Relaxed structures from a DFT study of Al on Ge's site at the 90° Shockley partial in Ge (Fd-3m)

They can include metastable forms and reference structures, such as a clean host or a free molecule. Learned potentials proposed many of the starting structures, and made any amorphous part.

The defect in the dipole's cell (AlGe575), relaxed in r2SCAN:
576
Lattice="19.6782 -19.7375 0.0104 21.9969 19.7375 -0.0297 0 0 16.0607" pbc="T T T"
Ge 20.502 -16.853 0.014
Ge 22.785 -16.018 0.013
Ge 15.731 -13.564 0.009
Ge 22.692 -13.557 0.009
Ge 18.048 -12.737 0.012
Ge 24.972 -12.692 0.006
Ge 11.005 -10.302 0.014
Ge 18.018 -10.268 0.008
Ge 24.945 -10.248 0.002
Ge 20.34 -9.449 0.006
Ge 20.373 -6.985 0.007
Ge 27.268 -6.99 -0.006
Ge 15.729 -6.16 0.001
Ge 22.697 -6.161 0.002
Ge 29.575 -6.189 0.015
Ge 8.614 -6.144 0.009
Ge 8.529 -3.668 -0.002
Ge 15.833 -3.69 0.003
Ge 22.806 -3.698 0.003
Ge 29.609 -3.743 0.023
Ge 3.831 -2.877 0.021
Ge 18.204 -2.879 0.002
Ge 25.138 -2.873 -0.007
Ge 18.521 -0.426 0.01
Ge 1.127 0.415 0.031
Ge 20.855 0.417 -0.011
Ge 35.536 2.823 0.005
Ge 7.673 2.919 -0.005
Ge 21.15 2.871 0.003
Ge 14.358 3.019 0.017
Ge 30.65 3.572 0.026
Ge 23.494 3.699 0
Ge 37.833 3.706 0
Ge 16.661 3.764 0.003
Ge 30.647 6.081 0.002
Ge 16.724 6.201 0.006
Ge 23.616 6.163 -0.001
Ge 32.994 6.93 -0.017
Ge 19.03 7.005 -0.002
Ge 25.961 6.967 -0.007
Ge 25.987 9.44 -0.003
Ge 12.159 9.459 -0.014
Ge 19.051 9.455 0.001
Ge 14.46 10.256 0.021
Ge 21.356 10.279 -0.007
Ge 28.317 10.268 0.012
Ge 21.318 12.739 -0.009
Ge 28.29 12.744 -0.001
Ge 16.722 13.506 -0.015
Ge 23.624 13.563 -0.011
Ge 23.524 16.025 -0.013
Ge 18.896 16.834 -0.015
Ge 3.493 -0.412 0.082
Ge 7.95 0.45 0.072
Ge 14.432 12.689 0.054
Ge 31.921 -2.986 0.156
Ge 13.925 0.642 0.275
Ge 32.486 -0.648 0.688
Ge 11.604 0.649 1.305
Ge 34.795 -0.633 1.728
Ge 11.042 3.002 1.841
Ge 12.197 -6.085 1.943
Ge 12.233 -3.579 1.875
Ge 24.343 0.407 1.934
Ge 8.716 7.069 1.938
Ge 17.05 -16.852 2.023
Ge 19.343 -16.014 2.025
Ge 19.231 -13.555 2.017
Ge 26.123 -13.524 1.998
Ge 14.5 -12.798 2.016
Ge 21.534 -12.731 2.014
Ge 14.498 -10.3 2.009
Ge 21.5 -10.271 2.011
Ge 28.376 -10.246 1.982
Ge 16.836 -9.464 2.018
Ge 30.691 -9.492 2.001
Ge 9.839 -9.44 2.023
Ge 23.803 -9.437 2.011
Ge 30.682 -7.073 2.007
Ge 16.873 -6.983 2.021
Ge 23.833 -6.984 2.01
Ge 9.844 -6.93 2.012
Ge 19.217 -6.17 2.016
Ge 26.143 -6.166 2.002
Ge 5.033 -3.685 2.036
Ge 19.327 -3.701 2.021
Ge 26.237 -3.711 2.004
Ge 35.222 -3.022 2.01
Ge 21.676 -2.874 2.008
Ge 28.549 -2.907 2.04
Ge 7.357 -2.826 2.043
Ge 14.677 -2.817 1.988
Ge 21.97 -0.417 1.989
Ge 28.809 -0.445 1.955
Ge 17.49 0.423 2.039
Ge 39.369 0.419 1.988
Ge 4.265 2.889 2.014
Ge 17.717 2.881 2.017
Ge 24.663 2.862 1.991
Ge 34.173 3.528 1.997
Ge 27.061 3.642 1.98
Ge 20.038 3.704 2.012
Ge 6.51 3.77 1.98
Ge 13.271 3.898 1.997
Ge 27.133 6.126 1.995
Ge 34.155 6.051 1.989
Ge 20.15 6.163 2.007
Ge 13.3 6.304 2.011
Ge 29.497 6.916 2.031
Ge 15.611 7.034 2.013
Ge 22.471 6.992 2.004
Ge 29.508 9.423 2.013
Ge 15.613 9.462 2.024
Ge 22.504 9.456 2.005
Ge 17.907 10.279 2.008
Ge 24.826 10.276 2.002
Ge 17.867 12.724 2.007
Ge 24.798 12.746 2.001
Ge 20.155 13.554 2
Ge 27.117 13.583 2.005
Ge 20.051 16.007 1.992
Ge 22.332 16.846 1.993
Ge 22.017 19.31 2.003
Ge 32.972 -6.283 2.102
Ge 15.177 -0.385 2.086
Ge 4.669 0.436 2.088
Ge 31.708 2.767 2.114
Ge 32.955 -3.861 2.162
Ge 7.083 -0.355 2.197
Ge 31.104 0.357 2.418
Ge 11.74 -0.357 3.607
Ge 35.759 0.353 3.83
Ge 11.13 -2.766 3.91
Ge 38.173 -0.437 3.937
Ge 27.668 0.383 3.937
Ge 9.887 3.855 3.863
Ge 9.872 6.279 3.922
Ge 20.517 -16.848 4.03
Ge 22.795 -16.009 4.031
Ge 15.723 -13.583 4.019
Ge 22.688 -13.556 4.023
Ge 18.044 -12.751 4.022
Ge 24.977 -12.727 4.016
Ge 11.004 -10.307 4.027
Ge 18.018 -10.282 4.02
Ge 24.937 -10.281 4.014
Ge 20.339 -9.46 4.018
Ge 27.231 -9.464 3.997
Ge 13.332 -9.432 4.008
Ge 20.374 -6.996 4.018
Ge 27.233 -7.035 4.008
Ge 13.349 -6.926 3.985
Ge 29.544 -6.304 4.012
Ge 22.694 -6.165 4.015
Ge 8.683 -6.058 4.031
Ge 15.711 -6.132 4.026
Ge 29.569 -3.898 4.025
Ge 36.333 -3.773 4.044
Ge 22.802 -3.706 4.012
Ge 15.788 -3.649 4.034
Ge 8.67 -3.535 4.024
Ge 3.801 -2.885 4.032
Ge 18.182 -2.864 4.029
Ge 25.124 -2.881 4.007
Ge 3.475 -0.42 4.037
Ge 25.353 -0.423 3.983
Ge 1.149 0.425 4.012
Ge 20.874 0.415 4.032
Ge 28.165 2.816 4.034
Ge 35.485 2.825 3.98
Ge 14.292 2.908 3.982
Ge 21.168 2.872 4.014
Ge 7.621 3.018 4.015
Ge 16.603 3.711 4.018
Ge 23.518 3.696 4.001
Ge 37.809 3.684 3.988
Ge 16.701 6.166 4.02
Ge 23.627 6.166 4.006
Ge 32.997 6.919 4.01
Ge 19.011 6.982 4.012
Ge 25.973 6.976 4.001
Ge 12.161 7.072 4.015
Ge 19.04 9.436 4.012
Ge 12.153 9.491 4.021
Ge 26.006 9.458 4.004
Ge 14.469 10.242 4.041
Ge 21.344 10.269 4.012
Ge 28.344 10.292 4.013
Ge 21.308 12.728 4.009
Ge 28.339 12.79 4.005
Ge 16.721 13.521 4.025
Ge 23.612 13.552 4.006
Ge 23.504 16.011 4
Ge 18.901 16.847 3.999
Ge 18.502 -0.41 4.086
Ge 14.033 0.446 4.064
Ge 30.611 3.573 4.145
Ge 30.642 6.079 4.08
Ge 14.45 12.663 4.075
Ge 31.8 -3.003 4.181
Ge 8.049 0.63 4.3
Ge 31.237 -0.649 4.721
Ge 10.359 0.64 5.342
Ge 28.916 -0.641 5.753
Ge 39.349 0.409 5.943
Ge 10.921 2.982 5.871
Ge 17.022 -16.862 6.028
Ge 19.324 -16.028 6.033
Ge 19.22 -13.566 6.034
Ge 26.121 -13.508 6.039
Ge 14.548 -12.745 6.027
Ge 21.525 -12.742 6.032
Ge 14.523 -10.265 6.014
Ge 21.489 -10.283 6.029
Ge 28.384 -10.256 6
Ge 23.793 -9.457 6.021
Ge 30.684 -9.46 6.036
Ge 9.837 -9.447 6.038
Ge 16.855 -9.449 6.025
Ge 16.888 -6.978 6.022
Ge 23.814 -7.007 6.024
Ge 30.678 -7.039 6.044
Ge 9.843 -6.941 6.034
Ge 19.229 -6.167 6.024
Ge 26.12 -6.202 6.016
Ge 12.191 -6.093 6.01
Ge 26.181 -3.765 6.02
Ge 5.016 -3.708 6.028
Ge 19.342 -3.704 6.024
Ge 12.22 -3.589 5.984
Ge 28.484 -3.02 6.007
Ge 21.688 -2.873 6.022
Ge 35.168 -2.921 6.028
Ge 7.319 -2.822 6.02
Ge 34.889 -0.451 5.953
Ge 21.987 -0.419 6.033
Ge 24.322 0.423 6.014
Ge 4.27 2.902 6.029
Ge 17.704 2.873 6.027
Ge 24.639 2.877 6.022
Ge 13.232 3.743 5.999
Ge 20.034 3.696 6.016
Ge 27.014 3.683 6.025
Ge 34.314 3.66 6.025
Ge 6.521 3.793 6.044
Ge 34.225 6.138 6.016
Ge 13.268 6.189 6.007
Ge 20.147 6.16 6.02
Ge 27.115 6.154 6.023
Ge 8.732 7.048 5.957
Ge 15.576 6.988 6.029
Ge 22.473 6.981 6.015
Ge 15.596 9.429 6.046
Ge 22.503 9.446 6.016
Ge 29.498 9.449 6.03
Ge 17.898 10.246 6.021
Ge 24.827 10.262 6.015
Ge 17.87 12.69 6.018
Ge 24.793 12.732 6.011
Ge 20.151 13.554 6.014
Ge 27.11 13.563 6.011
Ge 20.057 16.015 6.01
Ge 22.341 16.851 6.009
Ge 22.036 19.319 5.982
Ge 32.979 -6.268 6.086
Ge 32.951 -3.847 6.14
Ge 14.631 -2.816 6.067
Ge 6.803 -0.383 6.13
Ge 4.501 0.433 6.069
Ge 17.319 0.428 6.095
Ge 31.985 2.801 6.129
Ge 29.47 6.959 6.059
Ge 14.893 -0.347 6.203
Ge 32.611 0.388 6.438
Ge 10.228 -0.39 7.621
Ge 10.853 -2.802 7.916
Ge 27.95 0.348 7.858
Ge 36.037 0.382 7.926
Ge 9.89 3.842 7.912
Ge 20.502 -16.853 8.045
Ge 22.785 -16.017 8.044
Ge 15.73 -13.564 8.044
Ge 22.692 -13.557 8.039
Ge 18.048 -12.737 8.043
Ge 24.972 -12.693 8.037
Ge 11.006 -10.302 8.048
Ge 18.018 -10.268 8.039
Ge 24.945 -10.248 8.033
Ge 13.341 -9.457 8.025
Ge 20.34 -9.45 8.037
Ge 27.247 -9.432 8.008
Ge 13.375 -6.968 8.001
Ge 20.372 -6.985 8.038
Ge 27.267 -6.991 8.024
Ge 15.728 -6.16 8.032
Ge 22.696 -6.162 8.033
Ge 29.575 -6.19 8.046
Ge 8.614 -6.144 8.04
Ge 36.32 -3.794 8.012
Ge 8.529 -3.668 8.028
Ge 15.832 -3.69 8.033
Ge 22.805 -3.698 8.034
Ge 18.204 -2.879 8.031
Ge 25.136 -2.874 8.025
Ge 18.521 -0.426 8.038
Ge 25.524 -0.429 7.959
Ge 38.339 -0.435 7.986
Ge 20.853 0.416 8.018
Ge 28.212 2.818 7.998
Ge 35.538 2.823 8.031
Ge 7.673 2.919 8.026
Ge 21.149 2.871 8.028
Ge 14.358 3.02 8.047
Ge 23.493 3.7 8.026
Ge 37.834 3.707 8.018
Ge 16.661 3.764 8.033
Ge 16.724 6.201 8.037
Ge 23.616 6.163 8.029
Ge 9.865 6.265 7.966
Ge 32.995 6.929 8.024
Ge 12.165 7.038 8.009
Ge 19.03 7.005 8.029
Ge 25.961 6.967 8.038
Ge 25.988 9.44 8.029
Ge 12.159 9.46 8.016
Ge 19.051 9.455 8.032
Ge 21.356 10.28 8.024
Ge 28.318 10.264 8.039
Ge 21.318 12.739 8.022
Ge 28.291 12.741 8.024
Ge 16.721 13.508 8.015
Ge 23.624 13.563 8.02
Ge 23.524 16.025 8.018
Ge 18.894 16.834 8.015
Ge 29.61 -3.744 8.056
Ge 3.831 -2.877 8.051
Ge 3.493 -0.412 8.113
Ge 1.127 0.415 8.062
Ge 7.95 0.45 8.103
Ge 30.637 3.571 8.067
Ge 30.647 6.08 8.053
Ge 14.46 10.255 8.053
Ge 14.432 12.688 8.086
Ge 31.921 -2.983 8.179
Ge 13.925 0.642 8.305
Ge 32.472 -0.642 8.718
Ge 11.604 0.649 9.335
Ge 34.787 -0.627 9.756
Ge 12.234 -3.578 9.905
Ge 11.043 3.002 9.872
Ge 19.229 -13.556 10.048
Ge 26.123 -13.524 10.029
Ge 14.494 -12.798 10.049
Ge 21.533 -12.732 10.045
Ge 14.499 -10.3 10.041
Ge 21.499 -10.272 10.041
Ge 28.376 -10.246 10.012
Ge 16.836 -9.464 10.049
Ge 30.69 -9.492 10.032
Ge 23.803 -9.438 10.042
Ge 30.682 -7.072 10.038
Ge 23.832 -6.985 10.04
Ge 9.845 -6.93 10.042
Ge 19.216 -6.17 10.046
Ge 26.142 -6.167 10.032
Ge 12.197 -6.083 9.973
Ge 26.237 -3.712 10.035
Ge 35.218 -3.016 10.039
Ge 21.673 -2.874 10.038
Ge 14.677 -2.816 10.018
Ge 21.967 -0.418 10.018
Ge 28.809 -0.443 10
Ge 24.336 0.407 9.966
Ge 39.364 0.419 10.018
Ge 4.263 2.888 10.045
Ge 17.72 2.881 10.046
Ge 24.654 2.863 10.015
Ge 34.169 3.516 10.011
Ge 27.043 3.63 10.039
Ge 20.041 3.703 10.04
Ge 6.509 3.77 10.011
Ge 13.273 3.898 10.028
Ge 34.152 6.044 10.03
Ge 27.142 6.118 10.03
Ge 20.151 6.163 10.037
Ge 13.3 6.304 10.041
Ge 15.611 7.034 10.045
Ge 22.471 6.991 10.035
Ge 8.716 7.069 9.968
Ge 29.506 9.425 10.039
Ge 22.505 9.455 10.035
Ge 17.907 10.279 10.039
Ge 24.827 10.276 10.033
Ge 17.866 12.725 10.037
Ge 24.799 12.745 10.031
Ge 20.155 13.554 10.031
Ge 27.119 13.58 10.034
Ge 20.05 16.008 10.022
Ge 22.331 16.847 10.023
Ge 22.013 19.311 10.032
Ge 17.041 -16.852 10.052
Ge 19.337 -16.016 10.054
Ge 9.838 -9.439 10.057
Ge 16.873 -6.983 10.052
Ge 32.97 -6.278 10.131
Ge 5.034 -3.688 10.065
Ge 19.326 -3.701 10.051
Ge 28.549 -2.905 10.071
Ge 7.357 -2.827 10.074
Ge 15.178 -0.385 10.116
Ge 4.669 0.435 10.119
Ge 17.492 0.423 10.069
Ge 31.724 2.802 10.147
Ge 29.505 6.926 10.088
Ge 15.613 9.463 10.056
Ge 32.951 -3.854 10.192
Ge 7.083 -0.355 10.227
Ge 31.101 0.388 10.438
Ge 11.741 -0.357 11.638
Ge 11.13 -2.766 11.94
Ge 35.754 0.358 11.862
Ge 9.888 3.855 11.893
Ge 15.72 -13.585 12.05
Ge 24.976 -12.727 12.047
Ge 24.937 -10.281 12.045
Ge 20.337 -9.462 12.049
Ge 27.23 -9.463 12.028
Ge 13.334 -9.424 12.038
Ge 20.372 -6.998 12.048
Ge 27.233 -7.035 12.039
Ge 13.353 -6.921 12.016
Ge 29.543 -6.302 12.042
Ge 22.691 -6.169 12.046
Ge 22.796 -3.711 12.042
Ge 25.115 -2.89 12.037
Ge 25.341 -0.438 12.012
Ge 38.167 -0.436 11.967
Ge 1.147 0.424 12.042
Ge 27.637 0.386 11.966
Ge 35.473 2.83 12.012
Ge 14.294 2.908 12.012
Ge 21.168 2.872 12.044
Ge 7.621 3.018 12.045
Ge 16.607 3.71 12.048
Ge 23.517 3.694 12.032
Ge 37.799 3.681 12.019
Ge 23.63 6.164 12.036
Ge 9.872 6.279 11.952
Ge 32.977 6.931 12.04
Ge 19.012 6.981 12.043
Ge 25.976 6.974 12.032
Ge 12.161 7.073 12.045
Ge 19.041 9.435 12.042
Ge 26.008 9.456 12.035
Ge 21.345 10.268 12.042
Ge 28.346 10.293 12.043
Ge 21.309 12.728 12.039
Ge 28.339 12.79 12.035
Ge 23.613 13.552 12.036
Ge 23.503 16.012 12.03
Ge 18.899 16.848 12.028
Ge 20.51 -16.849 12.061
Ge 22.791 -16.01 12.062
Ge 22.687 -13.557 12.053
Ge 18.04 -12.753 12.053
Ge 11.014 -10.304 12.057
Ge 18.016 -10.284 12.051
Ge 8.684 -6.058 12.061
Ge 15.713 -6.128 12.056
Ge 29.571 -3.896 12.056
Ge 36.331 -3.771 12.073
Ge 15.79 -3.647 12.065
Ge 8.671 -3.536 12.054
Ge 3.802 -2.887 12.062
Ge 18.183 -2.862 12.059
Ge 3.474 -0.422 12.067
Ge 18.503 -0.409 12.117
Ge 14.034 0.446 12.095
Ge 20.874 0.416 12.063
Ge 28.178 2.791 12.06
Ge 30.645 6.059 12.115
Ge 16.702 6.165 12.051
Ge 12.153 9.492 12.051
Ge 14.468 10.246 12.071
Ge 14.447 12.668 12.105
Ge 16.719 13.523 12.054
Ge 31.797 -2.99 12.21
Al 30.606 3.554 12.192
Ge 8.049 0.629 12.33
Ge 31.242 -0.631 12.745
Ge 10.359 0.64 13.372
Ge 28.912 -0.635 13.768
Ge 10.922 2.982 13.901
Ge 14.522 -10.267 14.042
Ge 28.384 -10.256 14.031
Ge 26.12 -6.202 14.047
Ge 12.191 -6.091 14.04
Ge 26.183 -3.765 14.049
Ge 12.221 -3.588 14.015
Ge 28.485 -3.013 14.036
Ge 34.891 -0.455 13.987
Ge 24.318 0.423 14.041
Ge 39.347 0.41 13.973
Ge 13.233 3.743 14.029
Ge 20.038 3.696 14.049
Ge 27.003 3.669 14.027
Ge 27.124 6.146 14.048
Ge 34.219 6.132 14.036
Ge 13.268 6.189 14.037
Ge 8.732 7.048 13.987
Ge 22.473 6.98 14.045
Ge 22.505 9.445 14.047
Ge 24.827 10.263 14.044
Ge 17.87 12.69 14.046
Ge 24.793 12.732 14.041
Ge 20.151 13.555 14.044
Ge 27.111 13.561 14.042
Ge 20.057 16.015 14.039
Ge 22.34 16.851 14.039
Ge 22.034 19.32 14.012
Ge 17.013 -16.862 14.061
Ge 19.317 -16.029 14.065
Ge 19.218 -13.567 14.063
Ge 26.121 -13.508 14.069
Ge 14.541 -12.748 14.057
Ge 21.524 -12.743 14.062
Ge 21.488 -10.283 14.06
Ge 23.792 -9.457 14.052
Ge 30.684 -9.459 14.067
Ge 9.837 -9.446 14.065
Ge 16.854 -9.449 14.055
Ge 16.888 -6.978 14.052
Ge 23.814 -7.007 14.054
Ge 30.678 -7.038 14.074
Ge 9.844 -6.941 14.065
Ge 32.978 -6.261 14.117
Ge 19.229 -6.167 14.054
Ge 5.017 -3.709 14.059
Ge 19.341 -3.704 14.054
Ge 21.687 -2.873 14.052
Ge 35.17 -2.921 14.06
Ge 7.32 -2.822 14.05
Ge 14.632 -2.815 14.098
Ge 21.986 -0.419 14.065
Ge 4.5 0.432 14.099
Ge 17.32 0.428 14.126
Ge 31.996 2.773 14.146
Ge 4.269 2.901 14.058
Ge 17.706 2.874 14.059
Ge 24.633 2.878 14.058
Ge 34.304 3.65 14.074
Ge 6.52 3.793 14.073
Ge 20.148 6.159 14.05
Ge 15.576 6.989 14.059
Ge 29.475 6.977 14.066
Ge 15.596 9.43 14.075
Ge 29.494 9.457 14.068
Ge 17.899 10.246 14.05
Ge 32.949 -3.838 14.169
Ge 6.803 -0.384 14.16
Ge 14.895 -0.347 14.234
Ge 32.62 0.388 14.481
Ge 10.228 -0.39 15.651
Ge 10.853 -2.802 15.947
Ge 27.952 0.352 15.876
Ge 9.89 3.842 15.942
Ge 27.247 -9.431 16.038
Ge 13.375 -6.968 16.03
Ge 36.322 -3.797 16.041
Ge 25.526 -0.427 15.985
Ge 38.342 -0.435 16.018
Ge 36.041 0.381 15.958
Ge 28.22 2.822 16.002
Ge 9.865 6.265 15.996
Ge 12.165 7.038 16.039
Ge 13.341 -9.457 16.053
